Relaxed surfaces of Cd3Se2S5Mg4 (I-4m2)

Miller indices refer to the conventional cell with roughly a = 4.1 Å, c = 40.3 Å. A slab's termination, or an adsorbate's site, needn't be the most stable one. Unless it was free, the lattice is the bulk crystal's, which may come from another functional.

A (001) slab (3 Cd, 4 Mg, 5 S and 2 Se atoms), relaxed in r2SCAN with the first 8 atoms held:
14
Lattice="4.1325 0 0 0 4.1325 0 0 0 33.0127" pbc="T T F"
Mg 0 0 11.65
S 0 2.066 12.996
Mg 2.066 2.066 14.344
S 2.066 0 15.691
Mg 0 0 17.038
S 0 2.066 18.385
Mg 2.066 2.066 19.731
S 2.066 0 21.068
Se 0 2.066 7.178
Cd 2.066 2.066 8.812
S 2.066 0 10.346
Cd 0 0 22.541
Se 0 2.066 24.224
Cd 2.066 2.066 25.892

A (100) slab (15 Cd, 20 Mg, 25 S and 10 Se atoms), relaxed in r2SCAN:
70
Lattice="4.1325 0 0 0 40.5276 0 0 0 22.6449" pbc="T T F"
Se 2.066 1.713 6.826
Se 2.066 18.652 6.845
S 2.066 25.058 7.146
S 2.066 35.77 7.063
S 2.066 7.364 7.213
S 2.066 12.783 7.224
S 2.066 30.391 7.234
Cd 0 0.37 7.538
Mg 0 6.275 7.613
Mg 0 11.692 7.617
Cd 0 17.348 7.627
Cd 0 23.814 7.596
Mg 0 29.293 7.632
Mg 0 34.714 7.56
Cd 2.066 20.093 9.038
Cd 2.066 3.037 9.105
Cd 2.066 37.223 9.116
Mg 2.066 14.139 9.226
Se 0 21.747 9.168
Se 0 38.877 9.159
S 0 4.531 9.276
Mg 2.066 8.651 9.272
S 0 9.996 9.333
S 0 15.488 9.276
Mg 2.066 26.236 9.276
S 0 27.579 9.333
Mg 2.066 31.731 9.257
S 0 33.077 9.326
Se 2.066 1.521 11.322
Mg 0 5.883 11.322
S 2.066 7.255 11.322
Mg 0 11.427 11.322
S 2.066 12.805 11.322
Cd 0 17.007 11.322
Se 2.066 18.66 11.322
Cd 0 23.296 11.322
S 2.066 24.826 11.322
Mg 0 29.006 11.322
S 2.066 30.363 11.322
Mg 0 34.504 11.322
S 2.066 35.864 11.322
Cd 0 40.401 11.322
S 0 9.996 13.312
S 0 27.579 13.311
S 0 33.077 13.319
S 0 4.531 13.369
Mg 2.066 8.651 13.373
Mg 2.066 14.139 13.419
S 0 15.488 13.369
Mg 2.066 26.236 13.369
Mg 2.066 31.731 13.388
Cd 2.066 3.037 13.54
Se 0 21.747 13.477
Cd 2.066 37.223 13.529
Se 0 38.877 13.485
Cd 2.066 20.093 13.607
Mg 0 6.275 15.032
Mg 0 11.692 15.027
Cd 0 17.348 15.017
Cd 0 23.814 15.049
Mg 0 29.293 15.013
Cd 0 0.37 15.107
Mg 0 34.714 15.084
S 2.066 7.364 15.432
S 2.066 12.783 15.421
S 2.066 30.391 15.411
S 2.066 25.058 15.499
S 2.066 35.77 15.582
Se 2.066 1.713 15.819
Se 2.066 18.652 15.8

A (1 1 14) slab (15 Cd, 20 Mg, 25 S and 10 Se atoms), relaxed in r2SCAN with the first 14 atoms held:
70
Lattice="5.8442 0 0 0 28.7926 0 0 0 23.1925" pbc="T T F"
S 4.383 22.062 11.303
Cd 0 24.151 11.335
Mg 0 20.084 11.382
Mg 0 16.112 11.525
S 4.383 18.099 11.454
Se 4.383 26.337 11.466
S 4.383 14.126 11.596
Cd 0 28.523 11.596
Se 4.383 1.916 11.727
S 4.383 10.154 11.739
Mg 0 12.14 11.667
Mg 0 8.169 11.811
Cd 0 4.102 11.858
S 4.383 6.19 11.889
Se 4.233 1.881 7.077
S 4.376 26.272 7.15
Se 4.239 6.173 7.313
S 4.353 22.211 7.338
S 4.343 18.181 7.453
S 4.336 14.19 7.587
S 4.264 10.264 7.674
Mg 5.502 24.249 7.701
Cd 5.38 28.455 7.691
Mg 5.512 20.202 7.804
Cd 5.475 3.989 7.888
Mg 5.522 16.196 7.943
Cd 5.548 8.222 8.128
Mg 5.528 12.215 8.072
Cd 2.922 26.283 9.211
Mg 2.917 22.162 9.289
S 1.493 24.171 9.262
Cd 3.017 1.879 9.418
Mg 2.93 18.165 9.422
S 1.477 20.162 9.406
Se 1.495 28.497 9.41
Mg 2.934 14.178 9.562
S 1.479 16.173 9.554
Se 1.501 4.039 9.679
Cd 3.049 6.195 9.667
Mg 2.941 10.213 9.702
S 1.47 12.193 9.694
S 1.494 8.228 9.859
S 1.494 20.025 13.334
S 1.47 16.06 13.499
Mg 2.941 18.04 13.49
Cd 3.049 22.058 13.526
Se 1.501 24.214 13.513
S 1.479 12.08 13.639
Mg 2.934 14.074 13.63
S 1.477 8.09 13.786
Mg 2.93 10.087 13.771
Cd 3.017 26.374 13.775
Se 1.495 28.548 13.782
S 1.493 4.082 13.93
Mg 2.917 6.091 13.903
Cd 2.922 1.97 13.981
Mg 5.528 16.038 15.121
Cd 5.548 20.031 15.065
Mg 5.522 12.057 15.249
Cd 5.475 24.264 15.304
Mg 5.512 8.051 15.388
Mg 5.502 4.004 15.491
S 4.264 17.989 15.518
Cd 5.38 28.59 15.501
S 4.336 14.063 15.605
S 4.343 10.072 15.74
S 4.353 6.042 15.854
Se 4.239 22.08 15.879
S 4.376 1.981 16.042
Se 4.233 26.372 16.116

A (101) slab (9 Cd, 12 Mg, 15 S and 6 Se atoms), relaxed in r2SCAN with the first 14 atoms held:
42
Lattice="4.1325 0 0 -2.0662 20.3689 0 0 0 26.29" pbc="T T F"
Cd 0 16.494 11.301
Se 2.066 18.117 11.467
Cd 2.066 2.617 11.963
S 0 4.102 12.114
Mg 2.066 8.111 12.523
S 0 9.451 12.66
Mg 2.066 13.471 13.07
S 0 14.8 13.205
Cd 2.066 19.53 13.688
Se 2.066 0.784 13.853
Mg 0 5.222 14.306
S 2.066 6.561 14.442
Mg 0 10.581 14.852
S 2.066 11.922 14.989
Se 2.066 18.761 7.061
Cd 0 17.432 7.699
S 0 4.636 7.952
Cd 2.066 3.359 8.288
S 0 9.946 8.52
Mg 2.066 8.803 8.817
S 0 15.23 8.924
Mg 2.066 14.086 9.363
Cd 2.066 19.919 9.471
Se 2.066 1.174 9.689
Mg 0 5.634 10.181
S 2.066 6.956 10.351
Mg 0 10.944 10.736
S 2.066 12.306 10.879
Cd 0 15.992 15.603
Se 2.066 17.699 15.563
S 0 3.571 16.132
Cd 2.066 2.069 16.244
Mg 2.066 7.682 16.68
S 0 8.97 16.685
Mg 2.066 13.156 17.28
S 0 14.403 17.413
Cd 2.066 19.515 17.414
Mg 0 5.092 18.016
Se 2.066 0.421 18.276
S 2.066 6.111 18.527
Mg 0 10.532 18.558
S 2.066 11.493 19.072
